Relaxed structures: P-3m1 Ni2In3(01-11) on P4mm BaTiO3(100)

3 cells of Ni2In3(01-11) on 5 of BaTiO3(100), with [1-101] along [02-1]; the film is strained by −2.5% and −3.4% in the plane and +2.7% along its normal. The learned potential PET-MAD placed the film on the substrate, for up to three pairs of terminations. DFT then relaxed up to 6 Å on each side of the interface, with the rest of the substrate held and the rest of the film rigid, and the same atoms of each slab alone.

The interface (25 Ba, 36 In, 24 Ni, 75 O and 25 Ti atoms), relaxed in r2SCAN+rVV10:
185
Lattice="-7.9523 4.0379 0 -3.9762 -8.0758 0 0 0 44.8" pbc="T T F"
O -5.971 -6.108 6.842
O -9.947 -2.07 6.842
O -5.971 -2.07 6.842
O -1.995 -2.07 6.842
O -5.971 1.968 6.842
Ba -3.967 -8.055 6.888
Ba -7.943 -4.018 6.888
Ba -3.967 -4.018 6.888
Ba -7.943 0.02 6.888
Ba -3.966 0.02 6.888
Ti -5.949 -6.001 8.735
O -9.943 -4.107 8.745
O -5.966 -4.107 8.745
Ti -9.925 -1.964 8.735
Ti -5.949 -1.964 8.735
Ti -1.972 -1.964 8.735
O -9.943 -0.069 8.745
O -5.966 -0.069 8.745
O -1.99 -0.069 8.745
Ti -5.949 2.074 8.735
O -3.985 -6.096 8.753
O -7.961 -2.058 8.753
O -3.985 -2.058 8.753
O -7.961 1.98 8.753
O -3.985 1.98 8.753
Ba -3.973 -8.062 10.793
O -5.966 -6.103 10.782
Ba -7.949 -4.024 10.793
Ba -3.973 -4.024 10.793
O -9.943 -2.065 10.782
O -5.966 -2.065 10.782
O -1.99 -2.065 10.782
Ba -7.949 0.014 10.793
Ba -3.973 0.014 10.793
O -5.966 1.973 10.782
O -3.976 -6.101 12.753
Ti -5.964 -5.989 12.753
O -9.94 -4.123 12.753
O -5.964 -4.123 12.753
O -7.952 -2.064 12.753
O -3.976 -2.063 12.753
Ti -9.94 -1.951 12.753
Ti -5.964 -1.951 12.753
Ti -1.988 -1.951 12.753
O -9.94 -0.085 12.753
O -5.964 -0.085 12.753
O -1.988 -0.085 12.753
O -7.952 1.974 12.753
O -3.976 1.974 12.753
Ti -5.964 2.087 12.753
Ba -3.976 -8.063 14.741
O -5.964 -6.101 14.741
Ba -7.952 -4.025 14.741
Ba -3.976 -4.025 14.741
O -9.94 -2.064 14.741
O -5.964 -2.063 14.741
O -1.988 -2.063 14.741
Ba -7.952 0.013 14.741
Ba -3.976 0.013 14.741
O -5.964 1.974 14.741
O -3.976 -6.101 16.729
Ti -5.964 -5.989 16.729
O -9.94 -4.123 16.729
O -5.964 -4.123 16.729
O -7.952 -2.064 16.729
O -3.976 -2.063 16.729
Ti -9.94 -1.951 16.729
Ti -5.964 -1.951 16.729
Ti -1.988 -1.951 16.729
O -9.94 -0.085 16.729
O -5.964 -0.085 16.729
O -1.988 -0.085 16.729
O -7.952 1.974 16.729
O -3.976 1.974 16.729
Ti -5.964 2.087 16.729
Ba -3.976 -8.063 18.717
O -5.964 -6.101 18.717
Ba -7.952 -4.025 18.717
Ba -3.976 -4.025 18.717
O -9.94 -2.064 18.717
O -5.964 -2.063 18.717
O -1.988 -2.063 18.717
Ba -7.952 0.013 18.717
Ba -3.976 0.013 18.717
O -5.964 1.974 18.717
Ti -9.979 -1.943 20.648
O -3.958 -6.112 20.705
Ti -6.002 -5.996 20.672
O -5.96 -4.152 20.712
O -9.936 -4.124 20.705
O -7.95 -2.061 20.727
O -3.926 -2.072 20.72
Ti -2.012 -1.958 20.656
Ti -5.998 -1.939 20.74
O -9.931 -0.088 20.708
O -5.95 -0.074 20.718
O -1.968 -0.108 20.714
O -7.925 1.965 20.705
O -3.956 1.958 20.725
Ti -5.999 2.086 20.665
Ba -4.004 -8.06 22.731
O -5.954 -6.157 22.724
Ba -7.962 -4.013 22.682
Ba -4.012 -4.01 22.71
O -5.927 -2.083 22.652
O -10.006 -2.045 22.712
Ba -7.907 0.002 22.73
O -5.988 2.005 22.714
O -1.913 -2.086 22.751
Ba -3.981 -0.05 22.751
Ti -9.957 -1.916 24.544
Ti -6.042 -5.963 24.609
O -6.048 -4.136 24.587
O -7.975 -2.031 24.602
Ti -1.947 -2.009 24.618
O -5.84 -0.137 24.623
Ti -5.937 2.123 24.586
O -9.934 -4.046 24.694
O -9.918 -0.124 24.727
O -3.992 1.944 24.733
O -4.029 -6.084 24.79
O -3.85 -2.248 24.779
Ti -6.133 -2.022 24.796
O -1.967 -0.199 24.778
O -7.847 1.898 24.845
In -3.833 -3.466 26.627
Ni -4.384 -6.053 26.741
In -5.136 0.276 26.728
Ni -7.387 1.895 26.819
In -10.419 -3.756 26.864
Ni -6.019 -2.139 27.279
In -1.347 -0.403 27.255
In -6.516 -4.604 27.385
In -7.946 -0.536 27.352
Ni -1.761 -2.845 28.15
Ni -8.325 -2.951 28.256
Ni -3.102 1.105 28.274
In -10.515 -1.334 28.512
In -5.204 2.551 28.573
In -3.913 -1.414 28.675
In -5.024 -6.298 29.613
In -7.732 1.79 29.612
In -6.425 -2.274 29.839
Ni -7.224 -4.799 30.1
Ni -8.579 -0.768 30.098
Ni -1.913 -0.726 30.094
In -9.181 -3.207 30.7
In -2.495 -3.172 30.707
In -3.809 0.858 30.759
Ni -3.119 -5.618 31.335
Ni -5.781 2.43 31.337
Ni -4.439 -1.594 31.393
In -5.281 -4.163 31.717
In -6.641 -0.047 31.707
In -7.948 3.956 31.693
In -7.768 -4.971 32.868
In -9.094 -0.933 32.868
In -2.467 -0.933 32.868
Ni -9.934 -3.461 33.212
Ni -3.307 -3.461 33.212
Ni -4.632 0.577 33.212
In -3.905 -5.904 33.863
In -5.231 -1.866 33.863
In -6.556 2.172 33.863
Ni -5.841 -4.311 34.471
Ni -7.166 -0.273 34.471
Ni -0.539 -0.274 34.471
In -7.989 -2.792 34.86
In -9.314 1.246 34.86
In -2.688 1.246 34.86
In -10.504 -3.661 35.977
In -3.878 -3.661 35.977
In -5.203 0.377 35.977
Ni -4.712 -6.183 36.396
Ni -6.037 -2.145 36.396
Ni -7.362 1.893 36.396
In -6.46 -4.53 37.3
In -7.785 -0.492 37.3
In -1.158 -0.492 37.3
Ni -8.494 -2.969 37.427
Ni -1.867 -2.969 37.427
Ni -3.193 1.069 37.427
In -10.581 -1.435 37.949
In -3.954 -1.435 37.949
In -5.28 2.603 37.949

The strained slab of P-3m1 Ni2In3(01-11) alone (36 In and 24 Ni atoms), relaxed in r2SCAN+rVV10:
60
Lattice="-7.9523 4.0379 0 -3.9762 -8.0758 0 0 0 25.6" pbc="T T F"
In -10.494 -3.659 7.176
In -3.868 -3.659 7.177
In -5.193 0.379 7.174
Ni -4.652 -6.17 7.657
Ni -5.977 -2.131 7.657
Ni -7.302 1.907 7.657
In -6.661 -4.601 7.796
In -7.984 -0.562 7.801
In -1.359 -0.563 7.797
Ni -8.403 -2.947 8.699
Ni -1.776 -2.946 8.7
Ni -3.101 1.092 8.698
In -10.562 -1.432 9.095
In -3.934 -1.43 9.095
In -5.259 2.606 9.095
In -5.12 -6.332 10.222
In -6.444 -2.296 10.222
In -7.77 1.745 10.222
Ni -7.281 -4.819 10.612
Ni -8.605 -0.78 10.609
Ni -1.98 -0.781 10.612
In -9.2 -3.22 11.214
In -2.574 -3.221 11.214
In -3.899 0.817 11.214
Ni -3.168 -5.662 11.888
Ni -4.493 -1.624 11.888
Ni -5.818 2.414 11.888
In -5.344 -4.154 12.222
In -6.67 -0.116 12.222
In -7.995 3.922 12.222
In -7.816 -5 13.381
In -9.141 -0.962 13.381
In -2.514 -0.962 13.381
Ni -9.982 -3.489 13.725
Ni -3.355 -3.489 13.725
Ni -4.68 0.548 13.725
In -3.953 -5.932 14.376
In -5.278 -1.894 14.376
In -6.604 2.144 14.376
Ni -5.889 -4.34 14.983
Ni -7.214 -0.302 14.983
Ni -0.587 -0.302 14.983
In -8.037 -2.821 15.372
In -1.41 -2.821 15.372
In -2.735 1.217 15.372
In -10.552 -3.69 16.489
In -3.925 -3.69 16.489
In -5.25 0.348 16.489
Ni -4.759 -6.212 16.909
Ni -6.085 -2.174 16.909
Ni -7.41 1.864 16.909
In -6.507 -4.559 17.812
In -7.833 -0.521 17.812
In -1.206 -0.521 17.812
Ni -8.542 -2.997 17.939
Ni -1.915 -2.997 17.939
Ni -3.241 1.041 17.939
In -10.629 -1.463 18.462
In -4.002 -1.463 18.462
In -5.327 2.575 18.462

The interface (25 Ba, 36 In, 24 Ni, 75 O and 25 Ti atoms), relaxed in r2SCAN+rVV10:
185
Lattice="-7.9523 4.0379 0 -3.9762 -8.0758 0 0 0 46.08" pbc="T T F"
O -3.88 -6.147 7.107
O -9.894 -4.188 7.129
O -5.917 -4.189 7.129
O -7.856 -2.109 7.107
O -3.88 -2.109 7.107
O -9.893 -0.151 7.129
O -5.917 -0.151 7.129
O -1.941 -0.151 7.129
O -7.856 1.929 7.107
O -3.88 1.929 7.107
Ti -6.04 -5.98 7.239
Ti -10.016 -1.942 7.239
Ti -6.04 -1.942 7.239
Ti -2.064 -1.942 7.239
Ti -6.04 2.096 7.239
Ba -7.971 -4.029 9.04
Ba -3.995 -4.029 9.04
Ba -7.971 0.009 9.04
Ba -3.995 0.009 9.04
Ba -0.019 0.009 9.04
O -5.942 -6.109 9.119
O -9.918 -2.072 9.119
O -5.942 -2.072 9.119
O -1.966 -2.072 9.119
O -5.942 1.966 9.119
O -3.928 -6.114 11.107
Ti -6.033 -5.975 11.124
O -9.921 -4.141 11.109
O -5.945 -4.141 11.109
O -7.904 -2.076 11.107
O -3.928 -2.076 11.107
Ti -10.009 -1.937 11.124
Ti -6.033 -1.937 11.124
Ti -2.057 -1.937 11.124
O -9.921 -0.103 11.109
O -5.945 -0.103 11.109
O -1.969 -0.103 11.109
O -7.904 1.962 11.107
O -3.928 1.962 11.107
Ti -6.033 2.101 11.124
Ba -3.976 -8.063 13.093
O -5.964 -6.101 13.093
Ba -7.952 -4.025 13.093
Ba -3.976 -4.025 13.093
O -9.94 -2.064 13.093
O -5.964 -2.063 13.093
O -1.988 -2.063 13.093
Ba -7.952 0.013 13.093
Ba -3.976 0.013 13.093
O -5.964 1.974 13.093
O -3.976 -6.101 15.081
Ti -5.964 -5.989 15.081
O -9.94 -4.123 15.081
O -5.964 -4.123 15.081
O -7.952 -2.064 15.081
O -3.976 -2.063 15.081
Ti -9.94 -1.951 15.081
Ti -5.964 -1.951 15.081
Ti -1.988 -1.951 15.081
O -9.94 -0.085 15.081
O -5.964 -0.085 15.081
O -1.988 -0.085 15.081
O -7.952 1.974 15.081
O -3.976 1.974 15.081
Ti -5.964 2.087 15.081
Ba -3.976 -8.063 17.069
O -5.964 -6.101 17.069
Ba -7.952 -4.025 17.069
Ba -3.976 -4.025 17.069
O -9.94 -2.064 17.069
O -5.964 -2.063 17.069
O -1.988 -2.063 17.069
Ba -7.952 0.013 17.069
Ba -3.976 0.013 17.069
O -5.964 1.974 17.069
O -3.976 -6.101 19.057
Ti -5.964 -5.989 19.057
O -9.94 -4.123 19.057
O -5.964 -4.123 19.057
O -7.952 -2.064 19.057
O -3.976 -2.063 19.057
Ti -9.94 -1.951 19.057
Ti -5.964 -1.951 19.057
Ti -1.988 -1.951 19.057
O -9.94 -0.085 19.057
O -5.964 -0.085 19.057
O -1.988 -0.085 19.057
O -7.952 1.974 19.057
O -3.976 1.974 19.057
Ti -5.964 2.087 19.057
Ba -4 -8.047 21.025
O -5.993 -6.089 21.008
Ba -7.941 -4.017 21.044
Ba -3.968 -4.036 21.029
O -9.914 -2.092 21.007
O -1.98 -2.072 21.001
Ba -7.983 -0.003 21.038
Ba -3.95 0.003 21.04
O -5.966 -2.032 21.089
O -5.963 1.965 21.089
O -3.98 -6.088 23
O -3.981 -2.06 23.038
Ti -5.959 -1.963 23.048
O -9.937 -0.089 23.021
O -1.994 -0.073 23.026
Ti -5.984 2.065 22.978
Ti -5.96 -5.981 23.089
O -9.945 -4.149 23.07
O -5.961 -4.07 23.081
O -7.903 -2.069 23.109
Ti -9.96 -1.974 23.093
Ti -2.006 -1.97 23.085
O -5.953 -0.061 23.138
O -7.92 1.961 23.069
O -4.02 1.983 23.104
O -5.957 -6.1 24.902
O -9.97 -2.096 24.917
O -2.002 -2.096 24.909
Ba -0.045 0.005 24.939
Ba -7.967 -4.07 25.033
Ba -3.946 -4.023 24.969
Ba -7.989 -0.032 24.991
Ba -3.936 0.042 25.001
O -5.834 -2.029 25.164
O -6.029 2.034 25.332
In -5.647 -1.938 27.414
In -6.545 2.082 27.46
In -4.126 -5.949 27.924
Ni -6.258 -4.408 28.197
Ni -0.873 -0.358 28.162
Ni -7.592 -0.343 28.206
In -1.551 -2.771 28.279
In -2.88 1.204 28.375
In -8.223 -2.794 28.474
Ni -3.351 -1.173 29.139
Ni -8.614 -5.24 29.199
Ni -9.971 -1.104 29.231
In -4.215 -3.579 29.522
In -5.505 0.285 29.53
In -10.766 -3.821 29.579
In -1.395 -0.534 30.721
In -6.676 -4.572 30.758
In -8.017 -0.509 30.772
Ni -8.862 -3.055 31.128
Ni -2.228 -3.05 31.077
Ni -3.555 0.977 31.082
In -2.856 -5.495 31.678
In -4.139 -1.45 31.703
In -5.462 2.562 31.712
Ni -11.351 -3.902 32.367
Ni -4.737 -3.887 32.382
Ni -6.057 0.138 32.377
In -5.584 -6.44 32.722
In -6.912 -2.387 32.73
In -8.245 1.661 32.728
In -9.379 -3.233 33.873
In -2.752 -3.233 33.873
In -4.078 0.805 33.873
Ni -3.593 -5.761 34.218
Ni -4.918 -1.723 34.218
Ni -6.243 2.315 34.218
In -5.516 -4.165 34.869
In -6.842 -0.127 34.869
In -0.215 -0.128 34.869
Ni -6.127 -6.611 35.476
Ni -7.452 -2.573 35.476
Ni -8.777 1.465 35.476
In -8.275 -5.092 35.865
In -9.6 -1.054 35.865
In -2.973 -1.054 35.865
In -4.163 -5.961 36.982
In -5.489 -1.923 36.982
In -6.814 2.115 36.982
Ni -6.323 -4.445 37.402
Ni -7.648 -0.407 37.402
Ni -1.021 -0.407 37.402
In -8.071 -2.792 38.305
In -1.444 -2.792 38.305
In -2.769 1.246 38.305
Ni -8.78 -5.268 38.432
Ni -10.105 -1.231 38.432
Ni -3.479 -1.231 38.432
In -10.867 -3.734 38.955
In -4.24 -3.734 38.955
In -5.565 0.304 38.955
